Relaxed structures from a DFT study of the reaction N-H* + Hf(NEtMe)4 → N-Hf(NEtMe)3* + HNEtMe (first ligand exchange) on β-Si3N4(0001) with 6.0 NH2 and 6.0 NH per nm²

They can include metastable forms and reference structures, such as a clean host or a free molecule. Learned potentials proposed many of the starting structures, and made any amorphous part.

A slab (C9H68HfN72Si45), relaxed in r2SCAN+rVV10 with the first 60 atoms held:
195
Lattice="13.1581 0 0 -6.5791 11.3953 0 0 0 30" pbc="T T F"
H 10.907 0.976 6
H 6.859 1.361 6
H 1.971 1.461 6
H 4.328 4.775 6
H 0.28 5.159 6
H 8.55 5.26 6
H -2.251 8.573 6
H 6.859 8.958 6
H 1.971 9.058 6
H 4.546 1.866 6.36
H -0.657 2.727 6.36
H 9.269 3.005 6.359
H -2.033 5.664 6.36
H 5.922 6.525 6.36
H 2.689 6.803 6.359
H 4.546 9.463 6.36
H -0.657 10.323 6.36
H -3.89 10.602 6.359
N 8.772 0 7.197
Si 10.487 0.212 7.197
Si 7.731 1.379 7.197
Si 1.52 2.207 7.197
N -0.203 2.392 7.197
N 4.609 2.426 7.197
N 8.752 2.779 7.197
N 2.193 3.798 7.197
Si 3.908 4.011 7.197
Si 1.152 5.177 7.197
Si 8.099 6.006 7.197
N -1.97 6.225 7.197
N 6.376 6.191 7.197
N 2.173 6.577 7.197
N -4.386 7.597 7.197
Si -2.672 7.809 7.197
Si 7.731 8.975 7.197
Si 1.52 9.804 7.197
N -0.203 9.989 7.197
N 4.609 10.023 7.197
N -4.406 10.375 7.197
N 4.386 0 8.649
N 10.985 1.02 8.649
N 1.97 1.372 8.649
N 6.783 1.406 8.649
Si 5.059 1.591 8.649
Si -1.152 2.42 8.649
Si 9.251 3.586 8.649
N -2.193 3.799 8.649
N 4.406 4.818 8.649
N 0.203 5.205 8.649
N 8.549 5.171 8.649
Si -1.52 5.389 8.649
Si 5.427 6.218 8.649
Si 2.672 7.384 8.649
N 4.386 7.597 8.649
N -2.173 8.617 8.649
N 1.97 8.969 8.649
N 6.782 9.003 8.649
Si 5.059 9.188 8.649
Si -1.152 10.017 8.649
Si -3.908 11.183 8.649
Si 10.488 0.2 10.094
Si 7.736 1.386 10.097
Si 1.504 2.207 10.104
N -0.222 2.39 10.1
N 4.608 2.411 10.09
N 8.763 2.789 10.098
N 2.189 3.798 10.128
Si 3.909 3.997 10.099
Si 1.16 5.191 10.104
Si 8.086 6.01 10.1
N -1.961 6.213 10.095
N 6.359 6.186 10.096
N 2.18 6.593 10.099
N -4.384 7.598 10.123
Si -2.664 7.798 10.102
Si 7.742 8.988 10.098
Si 1.505 9.801 10.109
N -0.22 9.986 10.099
N 4.619 10.012 10.091
N -4.398 10.391 10.095
N 2.192 11.393 10.122
N 6.785 1.416 11.538
Si 9.253 3.611 11.548
N 6.799 9.006 11.549
Si 5.083 9.173 11.541
N 10.978 1.01 11.552
N 1.942 1.375 11.561
Si 5.067 1.584 11.55
Si -1.165 2.409 11.562
N -2.188 3.804 11.649
N 4.4 4.797 11.556
N 0.218 5.218 11.56
N 8.544 5.186 11.553
Si -1.499 5.39 11.556
Si 5.408 6.198 11.555
Si 2.66 7.406 11.566
N -2.17 8.597 11.558
N 1.953 8.98 11.567
Si -1.159 10 11.567
Si -3.914 11.199 11.559
N 4.384 7.592 11.652
N -2.194 11.39 11.653
N 4.549 2.448 12.929
N 8.735 2.743 12.921
N 6.416 6.201 12.937
N -2.013 6.255 12.939
N 4.583 10.049 12.915
N -4.413 10.324 12.937
Si 10.447 0.194 12.976
Si 7.699 1.386 13.005
Si 1.52 2.2 13.03
N -0.185 2.387 12.965
Si 3.881 4.017 13.017
Si 1.138 5.169 13.029
Si 8.11 6.012 13.012
N 2.161 6.539 12.955
Si -2.683 7.826 13.023
Si 7.72 8.96 13.018
N -0.161 9.99 12.959
N 8.746 0.026 13.124
Si 1.539 9.803 13.054
N 2.174 3.794 13.181
N 8.772 7.594 13.176
H 4.147 1.813 13.617
H 2.911 6.496 13.644
H 6.083 6.885 13.615
H 4.183 9.412 13.603
H -3.664 10.285 13.627
H -0.5 10.666 13.644
H -0.516 3.063 13.652
H -2.352 5.615 13.651
H 9.139 3.112 13.771
N 6.733 1.329 14.418
N 2.092 1.376 14.436
N 4.316 4.915 14.422
N 0.136 5.094 14.441
N -2.26 8.724 14.434
N 6.742 8.864 14.427
N 8.613 5.171 14.456
N 2.159 9.197 14.526
H 1.785 0.427 14.59
N 10.86 0.739 14.598
H 6.039 2.05 14.551
H 5.286 5.146 14.572
H -0.46 5.893 14.611
H -1.289 8.948 14.586
H 11.864 0.794 14.747
H 2.004 8.213 14.714
H 6.052 9.559 14.675
H 10.485 1.659 14.805
H 8.014 4.41 14.752
H 8.752 5.798 15.239
H 7.215 8.517 15.249
H 7.291 1.163 15.254
H 2.069 1.918 15.288
H 3.855 4.649 15.28
H 0.654 4.861 15.279
H -2.721 8.448 15.289
H 4.757 7.539 15.524
H 0.284 8.649 16.145
Hf 2.865 10.445 16.08
H 10.189 2.168 16.551
H 8.603 2.926 16.646
C 4.579 7.483 16.599
H 3.501 7.449 16.767
N 4.709 9.955 16.85
N 8.611 0.828 16.865
H 5.015 6.551 16.968
H 6.559 10.99 16.976
H 11.697 0.611 17.145
C 9.233 2.123 17.078
C 0.575 8.574 17.193
H 6.298 8.636 17.173
H 0.152 11.323 17.203
H 6.72 1.694 17.286
C 5.202 8.67 17.31
H 0.645 7.502 17.438
N 1.814 9.285 17.42
C 5.533 11.023 17.382
C 7.31 0.793 17.527
H -0.247 8.983 17.805
H 5.05 8.577 18.4
C 9.51 2.469 18.543
H 5.619 10.965 18.478
H 7.387 0.747 18.62
H 10.068 3.405 18.611
C 2.124 9.383 18.839
H 10.101 1.678 19.012
H 3.033 9.984 18.954
H 8.591 2.589 19.115
H 3.079 7.44 19.061
H 1.321 9.933 19.36
H 1.394 7.468 19.592
C 2.319 8.046 19.556
H 2.637 8.219 20.587

A slab (C9H68HfN72Si45), relaxed in r2SCAN+rVV10 with the first 60 atoms held:
195
Lattice="13.1581 0 0 -6.5791 11.3953 0 0 0 30" pbc="T T F"
H 10.907 0.976 6
H 6.859 1.361 6
H 1.971 1.461 6
H 4.328 4.775 6
H 0.28 5.159 6
H 8.55 5.26 6
H -2.251 8.573 6
H 6.859 8.958 6
H 1.971 9.058 6
H 4.546 1.866 6.36
H -0.657 2.727 6.36
H 9.269 3.005 6.359
H -2.033 5.664 6.36
H 5.922 6.525 6.36
H 2.689 6.803 6.359
H 4.546 9.463 6.36
H -0.657 10.323 6.36
H -3.89 10.602 6.359
N 8.772 0 7.197
Si 10.487 0.212 7.197
Si 7.731 1.379 7.197
Si 1.52 2.207 7.197
N -0.203 2.392 7.197
N 4.609 2.426 7.197
N 8.752 2.779 7.197
N 2.193 3.798 7.197
Si 3.908 4.011 7.197
Si 1.152 5.177 7.197
Si 8.099 6.006 7.197
N -1.97 6.225 7.197
N 6.376 6.191 7.197
N 2.173 6.577 7.197
N -4.386 7.597 7.197
Si -2.672 7.809 7.197
Si 7.731 8.975 7.197
Si 1.52 9.804 7.197
N -0.203 9.989 7.197
N 4.609 10.023 7.197
N -4.406 10.375 7.197
N 4.386 0 8.649
N 10.985 1.02 8.649
N 1.97 1.372 8.649
N 6.783 1.406 8.649
Si 5.059 1.591 8.649
Si -1.152 2.42 8.649
Si 9.251 3.586 8.649
N -2.193 3.799 8.649
N 4.406 4.818 8.649
N 0.203 5.205 8.649
N 8.549 5.171 8.649
Si -1.52 5.389 8.649
Si 5.427 6.218 8.649
Si 2.672 7.384 8.649
N 4.386 7.597 8.649
N -2.173 8.617 8.649
N 1.97 8.969 8.649
N 6.782 9.003 8.649
Si 5.059 9.188 8.649
Si -1.152 10.017 8.649
Si -3.908 11.183 8.649
Si 10.489 0.199 10.091
Si 7.736 1.387 10.097
Si 1.505 2.207 10.103
N -0.22 2.393 10.098
N 4.609 2.411 10.091
N 8.762 2.789 10.099
N 2.19 3.798 10.128
Si 3.909 3.997 10.1
Si 1.159 5.191 10.104
Si 8.085 6.01 10.1
N -1.961 6.213 10.095
N 6.359 6.186 10.096
N 2.179 6.595 10.101
N -4.384 7.598 10.124
Si -2.664 7.798 10.102
Si 7.742 8.987 10.099
Si 1.505 9.801 10.11
N -0.22 9.985 10.099
N 4.619 10.011 10.091
N -4.399 10.391 10.095
N 2.192 11.394 10.124
N 10.981 1.013 11.543
N 6.785 1.412 11.539
Si 5.066 1.581 11.55
Si 9.25 3.611 11.55
N 6.798 9.005 11.55
Si 5.082 9.172 11.541
N 1.942 1.375 11.561
Si -1.164 2.413 11.558
N -2.19 3.805 11.649
N 4.401 4.796 11.556
N 0.217 5.218 11.56
N 8.542 5.186 11.554
Si -1.5 5.391 11.556
Si 5.408 6.198 11.555
Si 2.659 7.409 11.569
N -2.171 8.596 11.558
N 1.957 8.985 11.57
Si -1.159 9.999 11.566
Si -3.916 11.197 11.56
N 4.383 7.593 11.653
N -2.196 11.388 11.653
N 4.544 2.444 12.928
N 8.73 2.744 12.924
N 6.414 6.199 12.938
N -2.014 6.254 12.939
N 4.585 10.051 12.914
N -4.417 10.322 12.94
Si 10.457 0.201 12.966
Si 7.7 1.382 13.006
Si 1.52 2.203 13.028
N -0.183 2.393 12.96
Si 3.882 4.017 13.017
Si 1.139 5.172 13.029
Si 8.108 6.011 13.014
N 2.156 6.545 12.957
Si -2.686 7.825 13.022
Si 7.716 8.958 13.021
N -0.158 9.993 12.955
N 8.759 0.03 13.137
Si 1.541 9.806 13.06
N 2.175 3.797 13.18
N 8.77 7.593 13.177
H 4.126 1.81 13.609
H -0.513 3.072 13.646
H 6.08 6.882 13.617
H 4.182 9.419 13.605
H -3.665 10.282 13.627
H -0.499 10.663 13.646
H -2.353 5.613 13.651
H 2.894 6.52 13.659
H 9.132 3.114 13.774
N 6.726 1.308 14.415
N 2.089 1.378 14.434
N 4.32 4.907 14.424
N 0.138 5.094 14.443
N -2.259 8.724 14.43
N 6.736 8.853 14.43
H 6.004 2.009 14.504
N 8.607 5.171 14.458
N 2.151 9.237 14.546
H 1.787 0.427 14.585
N 10.892 0.773 14.569
H 5.29 5.14 14.574
H -0.459 5.893 14.611
H -1.284 8.937 14.578
H 11.899 0.822 14.7
H 6.039 9.539 14.682
H 10.528 1.699 14.768
H 8.004 4.415 14.761
H 1.96 8.273 14.796
H 8.76 5.797 15.239
H 7.21 8.503 15.249
H 7.3 1.248 15.255
H 2.064 1.917 15.288
H 3.862 4.634 15.282
H 0.663 4.869 15.279
H -2.717 8.448 15.287
H 4.563 7.533 15.479
Hf 2.874 10.584 16.031
H 0.128 9.168 16.16
C 4.356 7.506 16.55
H 6.563 2.759 16.57
H 9.265 3.155 16.556
H 10.661 2.092 16.679
H 3.276 7.557 16.695
N 8.806 1.071 16.812
N 4.684 9.97 16.794
H 4.71 6.549 16.94
H 6.639 10.783 16.914
C 9.643 2.238 17.037
H 11.908 0.569 17.061
H 6.147 8.52 17.141
C 0.441 8.985 17.187
H 0.412 7.895 17.349
C 5.058 8.645 17.264
C 5.623 10.945 17.314
H 6.935 0.352 17.406
N 1.75 9.556 17.42
C 6.841 2.492 17.592
C 7.613 1.17 17.662
H -0.318 9.426 17.856
H 7.414 3.321 18.011
H 9.729 2.464 18.112
H 5.922 2.403 18.176
H 4.885 8.57 18.352
H 5.699 10.894 18.411
H 7.896 1.02 18.718
C 2.082 9.58 18.836
H 2.863 7.553 18.987
H 3.043 10.093 18.958
H 1.338 10.181 19.385
H 1.186 7.712 19.52
C 2.159 8.206 19.505
H 2.489 8.313 20.54

A slab (C9H68HfN72Si45), relaxed in r2SCAN+rVV10 with the first 60 atoms held:
195
Lattice="13.1581 0 0 -6.5791 11.3953 0 0 0 30" pbc="T T F"
H 10.907 0.976 6
H 6.859 1.361 6
H 1.971 1.461 6
H 4.328 4.775 6
H 0.28 5.159 6
H 8.55 5.26 6
H -2.251 8.573 6
H 6.859 8.958 6
H 1.971 9.058 6
H 4.546 1.866 6.36
H -0.657 2.727 6.36
H 9.268 3.005 6.359
H -2.033 5.664 6.36
H 5.922 6.525 6.36
H 2.69 6.803 6.359
H 4.546 9.463 6.36
H -0.657 10.323 6.36
H -3.89 10.602 6.359
N 8.772 0 7.197
Si 10.487 0.212 7.197
Si 7.731 1.378 7.197
Si 1.52 2.207 7.197
N -0.203 2.392 7.197
N 4.609 2.426 7.197
N 8.752 2.779 7.197
N 2.193 3.798 7.197
Si 3.908 4.011 7.197
Si 1.152 5.177 7.197
Si 8.099 6.006 7.197
N -1.97 6.225 7.197
N 6.376 6.19 7.197
N 2.173 6.577 7.197
N -4.386 7.597 7.197
Si -2.672 7.809 7.197
Si 7.731 8.975 7.197
Si 1.52 9.804 7.197
N -0.203 9.989 7.197
N 4.609 10.023 7.197
N -4.406 10.375 7.197
N 4.386 0 8.649
N 10.985 1.02 8.649
N 1.97 1.372 8.649
N 6.782 1.406 8.649
Si 5.059 1.591 8.649
Si -1.152 2.42 8.649
Si 9.251 3.586 8.649
N -2.193 3.798 8.649
N 4.406 4.818 8.649
N 0.203 5.205 8.649
N 8.549 5.171 8.649
Si -1.52 5.39 8.649
Si 5.427 6.218 8.649
Si 2.672 7.384 8.649
N 4.386 7.597 8.649
N -2.173 8.617 8.649
N 1.97 8.969 8.649
N 6.782 9.003 8.649
Si 5.059 9.188 8.649
Si -1.152 10.017 8.649
Si -3.908 11.183 8.649
Si 10.491 0.197 10.099
Si 7.741 1.388 10.1
Si 1.509 2.213 10.095
N -0.217 2.389 10.091
N 4.612 2.412 10.097
N 8.756 2.795 10.096
N 2.191 3.801 10.123
Si 3.911 4.003 10.098
Si 1.157 5.193 10.108
Si 8.086 6.011 10.1
N -1.961 6.21 10.099
N 6.362 6.198 10.093
N 2.18 6.594 10.1
N -4.386 7.601 10.129
Si -2.665 7.795 10.102
Si 7.736 8.989 10.105
Si 1.507 9.803 10.103
N -0.218 9.986 10.095
N 4.618 10.009 10.096
N -4.401 10.393 10.1
N 2.193 11.393 10.123
N 10.978 1.005 11.549
Si 5.077 1.574 11.544
Si -1.173 2.404 11.543
N 4.411 4.812 11.54
N 1.97 1.386 11.551
N 6.797 1.403 11.553
Si 9.244 3.61 11.555
N 0.219 5.217 11.564
N 8.536 5.185 11.556
Si -1.498 5.388 11.565
Si 5.417 6.215 11.554
Si 2.661 7.401 11.568
N -2.17 8.598 11.557
N 1.952 8.978 11.56
N 6.797 9.025 11.563
Si 5.075 9.188 11.562
Si -1.162 9.998 11.553
Si -3.911 11.2 11.562
N -2.191 11.385 11.646
N -2.194 3.8 11.653
N 4.383 7.601 11.658
N -0.16 2.393 12.916
N 4.577 2.454 12.915
N 8.738 2.739 12.937
N 6.426 6.226 12.933
N -0.157 10.009 12.937
N 4.57 10.062 12.942
Si 10.477 0.236 13.021
Si 7.728 1.365 13.012
Si 1.534 2.253 12.979
Si 3.929 4.032 13.006
Si 8.12 6.023 13.018
N -2.006 6.253 12.952
N 2.149 6.542 12.958
Si -2.675 7.827 13.025
Si 7.723 8.979 13.032
Si 1.539 9.805 13.026
N -4.421 10.362 12.965
N 2.225 3.817 13.134
Si 1.134 5.165 13.052
N 8.768 0.001 13.177
N -4.382 7.615 13.182
H 9.5 2.685 13.614
H -0.524 3.046 13.607
H -2.432 5.625 13.633
H 2.898 6.508 13.648
H 6.075 6.887 13.625
H 4.168 9.431 13.634
H -3.67 10.311 13.652
H -0.548 10.614 13.653
H 4.728 1.931 13.767
N 10.866 1.149 14.423
N 4.381 4.871 14.424
N 8.686 5.196 14.429
N -2.239 8.736 14.434
N 6.726 8.896 14.441
N 2.093 8.989 14.441
N 6.747 1.358 14.456
N 0.266 4.942 14.507
N 1.821 1.628 14.598
H 8.386 4.241 14.564
H 5.353 5.102 14.567
H -0.527 5.559 14.638
H 1.777 8.046 14.615
H -1.248 8.848 14.602
H 6.066 9.644 14.598
H 1.375 0.726 14.743
H 11.805 1.396 14.703
H 2.806 1.504 14.81
H 6.411 2.263 14.761
H 7.209 0.905 15.234
H 10.298 0.937 15.23
H 3.925 4.511 15.259
H 8.622 5.73 15.284
H -2.692 8.386 15.267
H 7.217 8.653 15.29
H 2.116 9.539 15.288
Hf 0.962 3.712 16.069
H 3.158 6.398 16.181
H -0.028 6.832 16.247
H -2.308 5.927 16.36
H 11.071 3.388 16.542
H 4.492 2.358 16.693
H 0.972 0.608 16.765
N -0.332 2.238 16.756
H 12.43 0.177 16.85
H 2.902 1.611 16.948
N 2.873 3.731 16.926
H 10.807 1.745 17.139
C 0.02 0.905 17.214
C 3.525 2.466 17.22
C 11.486 2.611 17.187
C -1.898 6.431 17.239
C -0.369 6.416 17.2
H 4.705 4.696 17.257
C 3.193 6.214 17.257
H -2.281 7.456 17.265
N 0.196 5.093 17.386
C 3.646 4.796 17.561
H 2.208 6.417 17.672
H 3.905 6.921 17.69
H 0.012 7.093 17.984
H -2.273 5.917 18.126
H -1.708 2.984 18.219
H 3.741 2.368 18.295
C 0.146 0.759 18.73
H 3.65 4.642 18.653
C 0.292 4.766 18.797
H 0.611 3.73 18.934
H -6.197 11.122 18.999
H 0.944 1.402 19.111
H 12.378 1.033 19.237
H -0.664 4.885 19.326
H 1.026 5.408 19.311

A slab (C9H68HfN72Si45), relaxed in r2SCAN+rVV10 with the first 60 atoms held:
195
Lattice="13.1581 0 0 -6.5791 11.3953 0 0 0 30" pbc="T T F"
H 10.907 0.976 6
H 6.859 1.361 6
H 1.971 1.461 6
H 4.328 4.775 6
H 0.28 5.159 6
H 8.55 5.26 6
H -2.251 8.573 6
H 6.859 8.958 6
H 1.971 9.058 6
H 4.546 1.866 6.36
H -0.657 2.727 6.36
H 9.268 3.005 6.359
H -2.033 5.664 6.36
H 5.922 6.525 6.36
H 2.69 6.803 6.359
H 4.546 9.463 6.36
H -0.657 10.323 6.36
H -3.89 10.602 6.359
N 8.772 0 7.197
Si 10.487 0.212 7.197
Si 7.731 1.378 7.197
Si 1.52 2.207 7.197
N -0.203 2.392 7.197
N 4.609 2.426 7.197
N 8.752 2.779 7.197
N 2.193 3.798 7.197
Si 3.908 4.011 7.197
Si 1.152 5.177 7.197
Si 8.099 6.006 7.197
N -1.97 6.225 7.197
N 6.376 6.19 7.197
N 2.173 6.577 7.197
N -4.386 7.597 7.197
Si -2.672 7.809 7.197
Si 7.731 8.975 7.197
Si 1.52 9.804 7.197
N -0.203 9.989 7.197
N 4.609 10.023 7.197
N -4.406 10.375 7.197
N 4.386 0 8.649
N 10.985 1.02 8.649
N 1.97 1.372 8.649
N 6.782 1.406 8.649
Si 5.059 1.591 8.649
Si -1.152 2.42 8.649
Si 9.251 3.586 8.649
N -2.193 3.798 8.649
N 4.406 4.818 8.649
N 0.203 5.205 8.649
N 8.549 5.171 8.649
Si -1.52 5.39 8.649
Si 5.427 6.218 8.649
Si 2.672 7.384 8.649
N 4.386 7.597 8.649
N -2.173 8.617 8.649
N 1.97 8.969 8.649
N 6.782 9.003 8.649
Si 5.059 9.188 8.649
Si -1.152 10.017 8.649
Si -3.908 11.183 8.649
Si 10.491 0.2 10.102
Si 7.739 1.388 10.101
Si 1.505 2.208 10.102
N -0.22 2.391 10.096
N 4.615 2.413 10.093
N 8.763 2.789 10.093
N 2.191 3.8 10.131
Si 3.912 3.998 10.101
Si 1.159 5.191 10.102
Si 8.085 6.006 10.102
N -1.963 6.21 10.096
N 6.36 6.19 10.095
N 2.18 6.594 10.098
N -4.386 7.597 10.13
Si -2.664 7.797 10.1
Si 7.738 8.987 10.098
Si 1.507 9.8 10.114
N -0.218 9.986 10.095
N 4.614 10.008 10.096
N -4.399 10.389 10.093
N 2.193 11.392 10.133
N 6.796 1.423 11.549
N 6.791 9.014 11.548
N 4.385 0.001 11.644
N 10.989 0.999 11.558
N 1.952 1.376 11.555
Si 5.079 1.587 11.553
Si -1.164 2.405 11.558
Si 9.245 3.598 11.556
N 4.408 4.802 11.554
N 0.216 5.223 11.556
N 8.53 5.172 11.555
Si -1.505 5.383 11.557
Si 5.414 6.205 11.555
Si 2.664 7.403 11.563
N -2.167 8.599 11.553
N 1.941 8.971 11.583
Si 5.071 9.182 11.556
Si -1.163 10.007 11.554
Si -3.911 11.2 11.552
N 10.965 3.796 11.651
N 4.384 7.595 11.652
N -0.155 2.421 12.938
N 4.56 2.453 12.931
N 8.746 2.727 12.938
N -2.018 6.249 12.941
N 6.418 6.213 12.938
N -0.17 10.032 12.944
N 4.552 10.047 12.938
N -4.406 10.319 12.931
Si 10.465 0.227 13.022
Si 7.714 1.366 13.023
Si 1.539 2.207 13.019
Si 3.899 4.021 13.015
Si 1.145 5.156 13.016
Si 8.112 5.999 13.018
N 2.189 6.515 12.951
Si -2.688 7.82 13.008
Si 7.729 8.954 13
Si 1.524 9.805 13.066
N 8.764 0.003 13.188
N 2.195 3.797 13.181
N 8.769 7.589 13.174
H 4.162 1.82 13.622
H 9.498 2.685 13.625
H -0.492 3.098 13.621
H -2.442 5.616 13.619
H 2.972 6.415 13.599
H 6.077 6.887 13.622
H 4.18 9.415 13.643
H -3.649 10.268 13.612
H -0.506 10.745 13.593
N 10.926 1.125 14.42
N 6.712 1.294 14.407
N 2.098 1.374 14.43
N 4.336 4.923 14.428
N 0.14 5.079 14.419
N 8.673 5.174 14.43
H 1.866 7.972 14.358
N -2.258 8.746 14.402
N 6.726 8.895 14.407
H 11.905 1.342 14.538
H -0.526 5.829 14.535
H -1.284 9.006 14.48
N 1.95 8.981 14.527
H 6.116 9.69 14.541
H 1.782 0.424 14.56
H 6.041 2.017 14.606
H 8.358 4.224 14.571
H 5.318 5.111 14.569
H 7.053 0.793 15.221
H 10.495 0.827 15.284
H 2.015 1.909 15.284
H 3.898 4.59 15.276
H 0.669 4.936 15.269
H 8.613 5.714 15.282
H -2.643 8.417 15.275
H 7.242 8.694 15.253
H 8.832 1.83 16.246
H -0.625 7.594 16.169
H 5.037 8.809 16.207
H 5.214 0.052 16.443
Hf 1.839 9.397 16.539
H 5.699 11.2 16.523
H -0.964 9.74 16.563
H -0.239 6.107 17.006
C -0.766 10.719 17.01
N 0.654 11.038 16.969
H 3.15 5.974 17.09
C -0.253 7.198 17.117
H 6.985 10.127 17.089
C 4.995 9.262 17.199
C 8.825 1.526 17.295
C 5.957 10.447 17.271
H 6.691 1.616 17.393
H 1.683 5.021 17.363
N 1.063 7.73 17.428
H 9.65 0.829 17.457
N 3.616 9.603 17.482
C 7.488 0.901 17.655
C 2.414 5.678 17.841
H 9.01 2.413 17.904
H -0.99 7.434 17.9
H 5.329 8.489 17.911
H -1.154 10.685 18.04
H 5.935 10.92 18.255
C 1.75 6.923 18.428
H 2.919 5.098 18.618
H 7.414 0.767 18.749
H 2.521 7.525 18.913
C 3.393 9.993 18.867
H 2.318 10.084 19.077
H 3.842 10.961 19.123
H 1.043 6.628 19.218
H 3.797 9.243 19.563
